Relaxed structures: Cu(111) on SrHfO3(001) (orthorhombic perovskite structure)

The metal film is strained to fit the substrate, and the learned potential PET-MAD placed it. DFT then relaxed the substrate's upper half and the film's two nearest planes, with the rest of the film rigid.

The substrate's slab alone (24 Hf, 72 O and 24 Sr atoms), relaxed in r2SCAN+rVV10:
120
Lattice="0 8.1393 0 -17.3432 0 0 0 0 29.8713" pbc="T T F"
O -13.461 4.115 5.5
O -7.68 4.115 5.5
O -1.899 4.115 5.5
O -13.461 8.093 5.5
O -7.68 8.093 5.5
O -1.899 8.093 5.5
O -17.142 2.034 6.038
O -11.361 2.034 6.038
O -5.58 2.034 6.038
Sr -14.594 2.035 6.189
Sr -8.813 2.035 6.189
Sr -3.032 2.035 6.189
Sr -14.612 6.104 6.349
Sr -8.831 6.104 6.349
Sr -3.05 6.104 6.349
Hf -11.804 0.048 6.476
Hf -6.022 0.048 6.476
Hf -0.241 0.048 6.476
Hf -11.804 4.021 6.476
Hf -6.023 4.021 6.476
Hf -0.242 4.021 6.476
O -17.198 6.104 6.472
O -11.417 6.104 6.472
O -5.636 6.104 6.472
O -15.688 0.17 7.608
O -9.907 0.17 7.608
O -4.126 0.17 7.608
O -15.688 3.899 7.608
O -9.907 3.899 7.608
O -4.126 3.899 7.608
O -12.7 0.25 8.194
O -6.919 0.25 8.194
O -1.138 0.25 8.194
O -12.7 3.819 8.194
O -6.919 3.819 8.194
O -1.138 3.819 8.194
O -14.297 6.104 8.876
O -8.516 6.104 8.876
O -2.735 6.104 8.876
Sr -17.182 2.034 9.342
Sr -11.401 2.034 9.342
Sr -5.62 2.034 9.342
Hf -14.508 4.086 9.261
Hf -8.727 4.086 9.261
Hf -2.946 4.086 9.261
Sr -11.713 6.104 9.323
Sr -5.932 6.104 9.323
Sr -0.151 6.104 9.323
Hf -14.508 8.123 9.261
Hf -8.727 8.123 9.261
Hf -2.946 8.123 9.261
O -14.553 2.035 9.633
O -8.773 2.035 9.633
O -2.991 2.035 9.633
O -16.086 4.371 10.546
O -10.305 4.371 10.546
O -4.524 4.371 10.546
O -16.086 7.838 10.546
O -10.305 7.838 10.546
O -4.524 7.838 10.546
O -13.205 4.354 10.942
O -7.424 4.354 10.942
O -1.643 4.354 10.942
O -13.205 7.855 10.942
O -7.424 7.855 10.942
O -1.643 7.855 10.942
O -11.651 2.035 11.835
O -5.87 2.035 11.835
O -0.089 2.035 11.835
Sr -14.289 2.035 12.122
Sr -8.508 2.035 12.122
Sr -2.727 2.035 12.122
Sr -14.604 6.104 12.148
Sr -8.823 6.104 12.148
Sr -3.042 6.104 12.148
Hf -11.614 4.083 12.213
Hf -5.833 4.083 12.213
Hf -0.052 4.083 12.213
Hf -11.614 8.126 12.213
Hf -5.833 8.126 12.213
Hf -0.052 8.126 12.213
O -17.189 6.104 12.589
O -11.408 6.104 12.589
O -5.627 6.104 12.589
O -15.582 0.246 13.274
O -9.801 0.246 13.274
O -4.02 0.246 13.274
O -15.582 3.824 13.274
O -9.801 3.824 13.274
O -4.02 3.824 13.274
O -12.784 0.173 13.871
O -7.003 0.173 13.871
O -1.222 0.173 13.871
O -12.784 3.896 13.871
O -7.003 3.896 13.871
O -1.222 3.896 13.871
Hf -14.687 0.048 14.992
Hf -8.906 0.048 14.992
Hf -3.125 0.048 14.992
Hf -14.687 4.021 14.993
Hf -8.906 4.021 14.993
Hf -3.125 4.021 14.993
O -14.301 6.104 14.992
O -8.52 6.104 14.992
O -2.739 6.104 14.992
Sr -11.714 6.104 15.121
Sr -5.933 6.104 15.121
Sr -0.152 6.104 15.121
Sr -11.699 2.035 15.298
Sr -5.918 2.035 15.298
Sr -0.137 2.035 15.298
O -14.248 2.035 15.433
O -8.467 2.035 15.433
O -2.686 2.035 15.433
O -16.342 4.117 15.972
O -10.561 4.117 15.972
O -4.78 4.117 15.972
O -16.342 8.092 15.972
O -10.561 8.092 15.972
O -4.78 8.092 15.972

The strained film alone (112 Cu atoms), relaxed in r2SCAN+rVV10:
112
Lattice="0 8.1393 0 -17.3432 0 0 0 0 29.8713" pbc="T T F"
Cu -15.435 0.63 18.103
Cu -12.958 0.63 18.103
Cu -10.48 0.63 18.103
Cu -8.002 0.63 18.103
Cu -5.525 0.63 18.103
Cu -3.047 0.63 18.103
Cu -0.57 0.63 18.103
Cu -16.674 2.665 18.103
Cu -14.197 2.665 18.103
Cu -11.719 2.665 18.103
Cu -9.241 2.665 18.103
Cu -6.764 2.665 18.103
Cu -4.286 2.665 18.103
Cu -1.809 2.665 18.103
Cu -15.435 4.7 18.103
Cu -12.958 4.7 18.103
Cu -10.48 4.7 18.103
Cu -8.002 4.7 18.103
Cu -5.525 4.7 18.103
Cu -3.047 4.7 18.103
Cu -0.57 4.7 18.103
Cu -16.674 6.734 18.103
Cu -14.197 6.734 18.103
Cu -11.719 6.734 18.103
Cu -9.241 6.734 18.103
Cu -6.764 6.734 18.103
Cu -4.286 6.734 18.103
Cu -1.809 6.734 18.103
Cu -16.675 1.247 20.214
Cu -14.197 1.247 20.214
Cu -11.72 1.247 20.214
Cu -9.242 1.247 20.214
Cu -6.765 1.247 20.214
Cu -4.287 1.247 20.214
Cu -1.809 1.247 20.214
Cu -15.436 3.282 20.214
Cu -12.959 3.282 20.214
Cu -10.481 3.282 20.214
Cu -8.003 3.282 20.214
Cu -5.526 3.282 20.214
Cu -3.048 3.282 20.214
Cu -0.571 3.282 20.214
Cu -16.675 5.317 20.214
Cu -14.197 5.317 20.214
Cu -11.72 5.317 20.214
Cu -9.242 5.317 20.214
Cu -6.765 5.317 20.214
Cu -4.287 5.317 20.214
Cu -1.809 5.317 20.214
Cu -15.436 7.352 20.214
Cu -12.959 7.352 20.214
Cu -10.481 7.352 20.214
Cu -8.003 7.352 20.214
Cu -5.526 7.352 20.214
Cu -3.048 7.352 20.214
Cu -0.571 7.352 20.214
Cu -15.434 1.869 22.326
Cu -12.957 1.869 22.326
Cu -10.479 1.869 22.326
Cu -8.002 1.869 22.326
Cu -5.524 1.869 22.326
Cu -3.046 1.869 22.326
Cu -0.569 1.869 22.326
Cu -16.673 3.904 22.326
Cu -14.196 3.904 22.326
Cu -11.718 3.904 22.326
Cu -9.24 3.904 22.326
Cu -6.763 3.904 22.326
Cu -4.285 3.904 22.326
Cu -1.808 3.904 22.326
Cu -15.434 5.939 22.326
Cu -12.957 5.939 22.326
Cu -10.479 5.939 22.326
Cu -8.002 5.939 22.326
Cu -5.524 5.939 22.326
Cu -3.046 5.939 22.326
Cu -0.569 5.939 22.326
Cu -16.673 7.974 22.326
Cu -14.196 7.974 22.326
Cu -11.718 7.974 22.326
Cu -9.24 7.974 22.326
Cu -6.763 7.974 22.326
Cu -4.285 7.974 22.326
Cu -1.808 7.974 22.326
Cu -15.434 0.513 24.382
Cu -12.957 0.513 24.382
Cu -10.479 0.513 24.382
Cu -8.002 0.513 24.382
Cu -5.524 0.513 24.382
Cu -3.046 0.513 24.382
Cu -0.569 0.513 24.382
Cu -16.673 2.548 24.382
Cu -14.196 2.548 24.382
Cu -11.718 2.548 24.382
Cu -9.24 2.548 24.382
Cu -6.763 2.548 24.382
Cu -4.285 2.548 24.382
Cu -1.808 2.548 24.382
Cu -15.434 4.582 24.382
Cu -12.957 4.582 24.382
Cu -10.479 4.582 24.382
Cu -8.002 4.582 24.382
Cu -5.524 4.582 24.382
Cu -3.046 4.582 24.382
Cu -0.569 4.582 24.382
Cu -16.673 6.617 24.382
Cu -14.196 6.617 24.382
Cu -11.718 6.617 24.382
Cu -9.24 6.617 24.382
Cu -6.763 6.617 24.382
Cu -4.285 6.617 24.382
Cu -1.808 6.617 24.382
